Relaxed structures: Fm-3m BaS(100) on R-3m RbNdSe2(10-14)

2 cells of BaS(100) on 1 of RbNdSe2(10-14), with [011] along [1-210]; the film is strained by +3.8% and −3.8% in the plane and +0.2% along its normal. The learned potential PET-MAD placed the film on the substrate, for up to three pairs of terminations. DFT then relaxed up to 6 Å on each side of the interface, with the rest of the substrate held and the rest of the film rigid, and the same atoms of each slab alone.

The interface (12 Ba, 6 Nd, 6 Rb, 12 S and 12 Se atoms), relaxed in r2SCAN+rVV10:
48
Lattice="4.3439 0 0 0 9.3783 0 0 0 50.4" pbc="T T F"
Se 0.003 1.818 7.515
Rb 2.178 8.514 7.556
Nd 2.172 3.738 7.893
Se 0 5.84 7.899
Se 2.171 3.883 10.807
Rb 0.002 1.235 10.915
Nd 4.343 5.985 10.899
Se 2.169 8.018 11.095
Se 0 6 13.957
Rb 2.172 3.342 14.155
Nd 2.172 8.031 14.155
Se 0 0.685 14.353
Se 2.172 8.011 17.136
Nd 0 0.665 17.334
Rb 0 5.354 17.334
Se 2.172 2.697 17.531
Se 4.341 0.679 20.312
Nd 2.17 2.711 20.529
Rb 2.166 7.38 20.474
Se 4.341 4.715 20.743
Rb 0 0.07 23.649
Se 2.169 2.738 23.57
Nd 4.341 4.819 23.755
Se 2.169 6.789 23.754
S 4.339 4.75 26.707
Ba 2.167 2.384 26.856
Ba 2.167 7.161 26.913
S 4.338 0.094 26.984
Ba 4.337 0.094 30.095
S 2.165 2.457 30.066
Ba 4.337 4.772 30.054
S 2.165 7.097 30.093
S 4.336 0.088 33.271
Ba 2.164 2.433 33.271
S 4.336 4.777 33.271
Ba 2.164 7.122 33.271
Ba 4.336 0.088 36.471
S 2.164 2.433 36.471
Ba 4.336 4.777 36.471
S 2.164 7.122 36.471
S 4.338 0.094 39.685
Ba 2.169 2.437 39.677
S 4.338 4.783 39.685
Ba 2.169 7.126 39.677
Ba 4.343 0.088 42.807
S 2.17 2.435 42.805
Ba 4.343 4.777 42.807
S 2.17 7.124 42.805

The strained slab of Fm-3m BaS(100) alone (12 Ba and 12 S atoms), relaxed in r2SCAN+rVV10:
24
Lattice="4.3439 0 0 0 9.3783 0 0 0 30.24" pbc="T T F"
S 4.339 0.105 7.186
Ba 2.17 2.448 7.181
S 4.338 4.794 7.188
Ba 2.17 7.138 7.183
Ba 4.331 0.105 10.313
S 2.158 2.453 10.308
Ba 4.333 4.796 10.314
S 2.16 7.143 10.308
S 4.332 0.103 13.523
Ba 2.16 2.448 13.523
S 4.332 4.793 13.523
Ba 2.16 7.137 13.523
Ba 4.332 0.103 16.723
S 2.16 2.448 16.723
Ba 4.332 4.793 16.723
S 2.16 7.137 16.723
S 4.334 0.109 19.937
Ba 2.165 2.452 19.929
S 4.334 4.798 19.937
Ba 2.165 7.141 19.929
Ba 4.339 0.103 23.059
S 2.166 2.45 23.057
Ba 4.339 4.793 23.059
S 2.166 7.139 23.057
